Relaxed crystal structures

ErCu2Ge2 (I4/mmm), relaxed in r2SCAN:
{"group": "I4/mmm", "cell": {"a": 3.994, "c": 10.266}, "sites": [["Er", "2a", 0, 0, 0], ["Cu", "4d", 0, 0.5, 0.25], ["Ge", "4e", 0, 0, 0.3817]]}

HoGaGe (P63/mmc), relaxed in r2SCAN:
{"group": "P6_3/mmc", "cell": {"a": 4.175, "c": 7.969}, "sites": [["Ho", "2a", 0, 0, 0], ["Ga", "2c", "1/3", "2/3", 0.25], ["Ge", "2d", "1/3", "2/3", 0.75]]}

Cu2GeSe3 (Cc), relaxed in r2SCAN:
{"group": "Cc", "cell": {"a": 6.784, "b": 11.822, "c": 6.826, "beta": 109.16}, "sites": [["Cu", "4a", 0, 0.0842, 0], ["Cu", "4a", 0.0117, 0.2521, 0.5025], ["Ge", "4a", 0.0228, 0.4129, 0.0196], ["Se", "4a", 0.3798, 0.0847, 0.1314], ["Se", "4a", 0.3851, 0.2498, 0.6321], ["Se", "4a", 0.3931, 0.4151, 0.1281]]}
